Relaxed surfaces of KTi2Si4O12 (C2/m)

Miller indices refer to the conventional cell with roughly a = 5.2 Å, b = 9.1 Å, c = 10.0 Å, beta = 100.3°. A slab's termination, or an adsorbate's site, needn't be the most stable one. Unless it was free, the lattice is the bulk crystal's, which may come from another functional.

A (001) slab (4 K, 48 O, 16 Si and 8 Ti atoms), relaxed in r2SCAN:
76
Lattice="5.2425 0 0 0.0008 9.0808 0 0 0 35.4969" pbc="T T F"
K 1.316 2.276 8.49
O 1.305 6.813 9.344
O 2.617 0.03 9.361
O 3.93 2.271 9.367
O 0.009 4.507 9.353
O 0.044 0.062 9.485
O 2.594 4.511 9.47
Si 3.921 0.752 10.038
Si 3.944 3.795 10.031
Si 1.278 5.333 10.007
Si 1.346 8.293 10.014
O 3.787 0.828 11.62
O 1.476 2.557 11.625
O 4.062 3.699 11.613
O 1.149 5.373 11.597
O 1.461 8.22 11.604
O 4.098 7.097 11.666
Ti 2.945 2.394 12.749
Ti 0.595 3.763 12.74
Ti 0.338 6.942 12.753
Ti 3.226 8.289 12.763
O 2.067 3.592 13.844
O 2.384 0.784 13.896
O 4.718 2.465 13.891
O 5.017 5.321 13.898
O 2.109 6.996 13.902
O 4.706 8.14 13.865
Si 2.255 0.838 15.481
Si 4.833 2.378 15.477
Si 4.887 5.379 15.483
Si 2.222 6.916 15.487
O 0.905 1.579 16.036
O 3.542 6.125 16.044
O 3.534 1.63 16.146
O 4.879 3.878 16.148
O 0.926 6.16 16.154
O 2.258 8.42 16.152
K 4.859 8.417 17.744
K 2.238 3.876 17.754
O 4.841 3.872 19.346
O 0.928 6.134 19.343
O 2.22 8.415 19.35
O 3.562 1.583 19.351
O 0.948 1.632 19.462
O 3.555 6.167 19.454
Si 2.263 0.834 20.021
Si 4.841 2.373 20.016
Si 4.876 5.376 20.01
Si 2.211 6.913 20.015
O 2.378 0.746 21.607
O 4.712 2.428 21.602
O 2.39 4.153 21.632
O 4.988 5.296 21.595
O 2.08 6.97 21.6
O 5.03 8.699 21.654
Ti 4.151 0.818 22.748
Ti 3.873 4.002 22.734
Ti 1.518 5.35 22.744
Ti 1.259 8.53 22.758
O 2.999 5.195 23.831
O 0.378 0.654 23.873
O 3.31 2.382 23.878
O 0.394 4.073 23.893
O 0.706 6.92 23.901
O 3.035 8.593 23.884
Si 3.176 2.459 25.46
Si 0.509 3.999 25.483
Si 0.577 6.96 25.491
Si 3.153 8.497 25.467
O 1.809 3.149 26.012
O 4.503 7.781 26.028
O 3.168 0.94 26.131
O 4.48 3.182 26.137
O 1.846 7.785 26.145
O 0.55 5.479 26.153
K 0.538 0.935 27.008

A (001) slab (4 K, 48 O, 16 Si and 8 Ti atoms), relaxed in r2SCAN with the first 38 atoms held:
76
Lattice="5.2425 0 0 0.0008 9.0808 0 0 0 33.9094" pbc="T T F"
O 3.796 0.852 12.32
O 1.147 1.987 12.281
O 4.083 3.713 12.32
O 1.175 5.393 12.32
O 3.769 6.527 12.281
O 1.462 8.254 12.32
Si 3.91 0.768 13.906
Si 3.953 3.77 13.906
Si 1.289 5.309 13.906
Si 1.332 8.311 13.906
O 2.607 4.516 14.464
O 5.229 9.056 14.464
O 2.614 0.013 14.573
O 3.947 2.27 14.573
O 5.235 4.553 14.573
O 1.326 6.81 14.573
K 1.311 2.27 16.161
K 3.932 6.811 16.161
O 3.917 2.27 17.748
O 0.008 4.527 17.748
O 1.296 6.811 17.748
O 2.63 9.068 17.748
O 0.014 0.025 17.858
O 2.636 4.565 17.858
Si 3.911 0.77 18.416
Si 3.954 3.772 18.416
Si 1.29 5.311 18.416
Si 1.334 8.313 18.416
O 3.781 0.827 20.001
O 1.474 2.553 20.041
O 4.068 3.688 20.001
O 1.16 5.367 20.001
O 4.096 7.094 20.041
O 1.447 8.229 20.001
Ti 2.95 2.394 21.145
Ti 0.599 3.752 21.145
Ti 0.329 6.935 21.145
Ti 3.22 8.292 21.145
O 2.905 0.618 7.827
O 4.322 2.828 7.827
O 0.284 5.158 7.827
O 1.701 7.368 7.827
O 1.705 2.959 8.015
O 4.327 7.499 8.015
Si 3.007 2.113 8.418
Si 0.323 3.663 8.421
Si 0.386 6.654 8.418
Si 2.944 8.204 8.421
O 0.538 0.932 10.111
O 3.146 1.992 10.056
O 0.15 3.721 10.059
O 3.16 5.473 10.111
O 0.525 6.533 10.056
O 2.772 8.262 10.059
Ti 2.024 0.788 11.154
Ti 4.908 2.141 11.15
Ti 4.646 5.328 11.154
Ti 2.287 6.682 11.15
O 2.378 0.771 22.295
O 4.722 2.443 22.295
O 2.067 3.578 22.28
O 5 5.311 22.295
O 2.101 6.984 22.295
O 4.689 8.119 22.28
Si 2.253 0.827 23.872
Si 4.834 2.364 23.872
Si 4.874 5.368 23.872
Si 2.213 6.904 23.872
O 0.911 1.576 24.449
O 3.532 6.116 24.449
O 3.54 1.603 24.555
O 4.862 3.867 24.555
O 0.919 6.143 24.555
O 2.241 8.407 24.555
K 2.231 3.861 25.851
K 4.852 8.402 25.851
